Relaxed structures: amorphous Ta81Al19 oxide

A learned potential made each cell by melting and quenching, and DFT then relaxed it at 0 K.

A cell of the glass, with its volume free (Al6O69Ta24), relaxed in r2SCAN+rVV10:
99
Lattice="11.1076 0 0 0 11.1076 0 0 0 11.1076" pbc="T T T"
Ta 0.204 2.653 0.186
Ta 3.465 5.027 0.164
O 4.492 3.478 0.31
O 9.421 5.849 0.256
Al 5.943 7.271 0.337
Ta 2.796 8.624 0.462
Ta 5.158 1.451 0.658
O 1.712 3.945 0.848
O 4.707 8.399 0.883
O 1.026 1.12 1.019
O 5.785 10.89 1.178
O 7.099 4.468 1.297
O 10.01 3.066 1.409
O 1.278 8.209 1.462
O 6.97 7.048 1.713
O 3.535 1.429 1.821
O 3.142 5.858 1.805
Ta 8.609 6.199 1.864
O 3.16 10.005 1.932
O 9.676 7.636 2.288
Ta 2.002 0.317 2.397
O 5.702 2.417 2.594
Ta 5.264 9.713 2.679
O 0.556 6.107 2.821
O 10.051 0.899 2.878
Ta 1.871 4.683 2.884
Ta 6.961 3.815 3.066
O 8.838 4.76 3.118
Ta 0.318 7.99 3.149
O 0.688 10.1 3.066
O 0.689 3.241 3.183
O 7.032 9.387 3.293
Ta 9.953 2.746 3.444
O 3.407 3.665 3.402
O 4.367 8.368 3.579
O 4.852 0.043 3.786
Ta 4.157 1.968 3.839
O 8.072 2.516 3.894
O 2.372 1.107 4.065
O 6.037 5.012 4.134
O 9.906 8.945 4.284
Ta 10.422 10.867 4.407
O 1.669 7.935 4.478
O 1.732 5.082 4.817
Al 3.353 8.099 4.944
O 7.736 7.177 4.962
Ta 7.904 9.119 4.972
O 10.592 1.589 5.091
O 10.112 3.91 5.229
O 8.701 10.879 5.2
O 4.841 2.355 5.466
O 10.435 6.658 5.657
O 4.302 6.917 5.766
O 0.61 10.352 5.803
Ta 5.838 5.863 5.923
O 6.252 9.74 5.877
Ta 0.36 5.122 6.048
O 3.346 9.535 6.07
Al 10.158 2.58 6.439
O 7.676 5.037 6.355
Ta 8.72 6.526 6.676
O 5.037 4.51 6.759
O 8.559 8.622 6.841
O 0.591 3.168 7.018
Ta 4.935 10.427 7.032
Ta 1.664 9.784 7.228
Al 4.992 2.777 7.267
O 5.472 1.003 7.424
O 6.6 7.091 7.376
O 9.373 1.601 7.629
O 9.959 5.102 7.563
O 1.562 5.392 7.552
O 3.257 2.744 7.702
O 1.753 8.076 7.894
O 3 10.952 8.019
O 0.293 10.599 8.441
Ta 1.798 3.447 8.466
Ta 7.331 8.512 8.534
O 5.598 9.443 8.463
O 8.824 7.001 8.657
O 5.702 3.353 8.842
Ta 9.764 0.302 8.886
Al 1.848 6.586 8.928
O 8.388 10.143 9.029
Ta 9.851 5.518 9.508
O 2.614 4.85 9.554
Al 2.694 0.461 9.665
O 1.629 1.914 9.679
O 8.106 4.465 9.677
O 0.269 6.553 9.664
O 11.054 3.857 9.75
O 6.97 7.927 10.226
O 4.226 0.955 10.261
O 10.111 1.286 10.394
Ta 6.474 3.967 10.374
O 2.893 7.101 10.375
O 2.32 10.011 10.453
O 5.297 5.74 10.773
O 6.77 2.204 11.062

A cell of the glass, with its volume free (Al6O69Ta24), relaxed in r2SCAN+rVV10:
99
Lattice="10.9464 0 0 0 10.9464 0 0 0 10.9464" pbc="T T T"
O 4.473 7.517 0
O 2.22 2.473 0.056
O 0.061 3.635 0.082
O 9.08 5.045 0.165
O 8.155 8.397 0.358
O 7.345 3.171 0.494
O 0.465 0.404 0.621
O 2.746 9.374 1.042
O 6.766 6.256 1.28
O 9.515 2.353 1.359
Ta 7.208 9.652 1.446
Ta 0.627 2.278 1.456
O 0.371 6.004 1.574
O 3.485 5.7 1.709
Ta 5.004 6.909 1.653
O 7.417 0.57 1.901
Al 1.514 10.312 1.853
O 5.817 8.673 2.079
O 0.102 9.196 2.069
O 2.088 1.038 2.331
Ta 7.711 2.382 2.34
O 1.576 3.746 2.272
O 9.019 6.871 2.431
O 5.893 2.817 2.828
Ta 10.784 7.541 2.8
O 8.094 4.263 2.892
Ta 2.04 5.389 2.967
O 1.816 7.446 3.075
O 8.295 9.305 3.139
O 0.064 2.051 3.331
O 5.701 5.399 3.448
O 4.329 7.528 3.434
Ta 7.771 5.943 3.508
O 2.242 9.992 3.691
O 3.41 2.706 3.874
O 8.592 1.992 3.989
Al 2.935 8.435 3.953
O 4.654 0.172 4.1
Ta 2.854 0.9 4.144
O 0.421 5.751 4.074
Ta 4.956 3.698 4.229
O 3.326 5.212 4.339
O 6.684 7.248 4.705
O 10.279 8.012 4.652
Ta 10.204 1.838 4.993
O 8.806 5.727 5.03
Ta 8.758 9.547 4.959
Ta 4.98 6.58 5.127
O 7.278 10.743 5.216
O 10.04 10.867 5.208
O 1.353 1.159 5.428
O 6.097 2.549 5.405
Al 10.388 6.338 5.401
O 3.431 7.895 5.596
Ta 5.624 0.501 5.762
O 5.133 4.826 5.844
O 3.71 1.243 6.049
O 10.886 3.39 5.954
O 8.777 2.146 6.522
O 8.53 8.692 6.605
O 5.19 9.952 6.784
O 0.203 5.971 6.924
O 2.492 9.95 7.04
Ta 7.253 2.921 7.109
O 5.323 7.093 7.146
Ta 2.207 0.85 7.244
O 7.257 4.796 7.157
Ta 3.861 8.598 7.417
O 6.001 1.413 7.558
O 1.986 2.993 7.603
Ta 0.419 4.242 7.58
O 0.472 0.774 8.096
Al 6.572 6.135 8.078
Al 8.245 9.003 8.3
O 2.904 7.507 8.517
O 7.159 10.316 8.59
O 9.955 3.971 8.743
O 3.34 1.281 8.76
O 7.6 7.413 8.822
O 7.55 2.982 9.03
O 4.204 9.581 9.168
O 9.671 9.554 9.159
Ta 5.603 0.101 9.299
O 1.537 4.721 9.281
Ta 2.871 3.115 9.438
O 4.497 3.961 9.615
O 6.674 5.373 9.742
O 1.462 9.7 9.694
Ta 10.866 10.818 9.667
O 9.592 1.367 9.909
O 9.955 6.872 9.929
Al 6.141 3.43 10.119
O 5.571 1.715 10.192
Ta 2.787 8.447 10.348
Ta 9.091 3.089 10.434
Ta 0.238 5.663 10.642
Ta 8.03 6.579 10.624
O 1.614 7.017 10.666
O 6.12 10.226 10.931

A cell of the glass, with its volume free (Al6O69Ta24), relaxed in r2SCAN+rVV10:
99
Lattice="11.1572 0 0 0 11.1572 0 0 0 11.1572" pbc="T T T"
O 2.912 2.529 0.122
O 2.121 7.606 0.188
O 5.831 1.929 0.47
O 9.168 0.578 0.634
Ta 9.217 5.321 0.737
O 10.837 6.37 0.668
O 5.435 7.055 0.709
Al 5.338 0.254 0.782
O 7.176 4.537 0.759
O 0.459 1.369 0.964
O 10.11 3.666 0.981
O 9.326 8.904 1.436
O 6.657 10.484 1.406
Al 3.127 3.623 1.513
O 4.793 4.258 1.495
O 1.826 4.785 1.539
Ta 1.458 6.589 1.589
O 3.865 0.025 1.7
Ta 10.079 2.09 2.047
Ta 8.414 10.433 1.98
Ta 6.389 3.083 2.141
O 8.15 2.383 2.217
Al 4.961 7.411 2.34
O 8.763 5.784 2.521
O 3.21 6.825 2.729
O 2.897 2.55 2.906
O 0.563 7.593 2.931
O 5.455 1.73 3.03
O 9.677 0.396 3.112
Ta 3.65 0.919 3.315
O 6.187 6.741 3.37
O 4.443 8.792 3.416
O 10.708 2.937 3.558
O 6.624 4.198 3.659
O 7.939 9.979 3.781
O 2.082 11.124 4.031
Ta 7.666 5.734 4.103
Ta 3.462 7.736 4.595
Ta 11.07 7.438 4.72
O 10.773 9.542 4.727
O 0.216 5.616 4.784
O 9.172 7.319 4.759
Al 10.545 4.032 4.95
O 8.875 4.559 5.013
Ta 9.16 10.822 5.003
O 4.445 0.496 5.063
O 3.161 5.859 5.24
O 1.856 8.52 5.175
Ta 1.066 10.646 5.549
O 10.803 0.667 5.583
O 8.143 1.038 5.838
O 7.113 6.796 5.834
O 4.686 7.971 6.054
O 3.51 2.947 6.249
O 0.339 3.266 6.268
O 8.751 9.579 6.39
O 2.095 0.938 6.602
Ta 3.697 4.801 6.667
O 5.569 5.052 6.668
O 10.747 7.657 6.693
Ta 8.64 7.711 6.782
Ta 4.237 0.858 6.879
Ta 5.737 6.952 7.257
Ta 1.635 2.682 7.387
O 0.917 9.911 7.403
O 6.013 0.948 7.545
O 8.82 5.882 7.488
O 9.038 3.146 7.624
Ta 7.999 1.586 7.676
O 3.844 10.39 7.658
O 2.276 4.413 7.914
O 7.029 8.126 7.898
O 3.962 6.394 8.01
O 6.678 3.136 8.247
Ta 0.192 8.532 8.39
O 9.296 0.475 8.514
Ta 8.035 4.577 8.519
O 3.775 1.877 8.578
O 1.426 7.178 8.713
O 9.46 8.066 8.673
O 0.878 2.163 9.077
O 6.486 5.772 9.216
Al 3.769 10.303 9.41
Ta 5.507 2.042 9.584
O 7.377 1.374 9.682
Ta 3.059 7.078 9.709
O 4.077 8.599 9.663
O 9.021 4.541 10.032
Al 8.628 0.284 10.144
O 5.107 3.752 10.064
O 2.282 10.913 10.146
O 4.999 0.089 10.21
O 11.059 9.074 10.212
O 8.116 9.771 10.321
O 3.702 5.604 10.591
Ta 1.616 1.404 10.661
Ta 9.274 8.415 10.693
Ta 5.658 5.372 11.012
O 8.32 6.847 10.983
